Relaxed structures from a DFT study of the gas-phase protolysis WCl6 + CH3OH → W(CH3O)Cl5 + HCl

They can include metastable forms and fragments. Learned potentials proposed many of the starting structures.

A free molecule (1 C, 5 Cl, 3 H, 1 O and 1 W atoms, singlet), relaxed in ωB97X-D3(BJ):
11
pbc="F F F"
W -0.248 0.286 1.106
C 0.197 -0.508 -1.826
H -0.544 -0.852 -2.56
H 0.964 -1.279 -1.648
H 0.674 0.429 -2.155
O -0.459 -0.258 -0.604
Cl -1.563 -1.343 2.01
Cl 0.423 1.011 3.168
Cl 1.047 1.994 0.23
Cl -2.062 1.668 1.113
Cl 1.569 -1.147 1.167
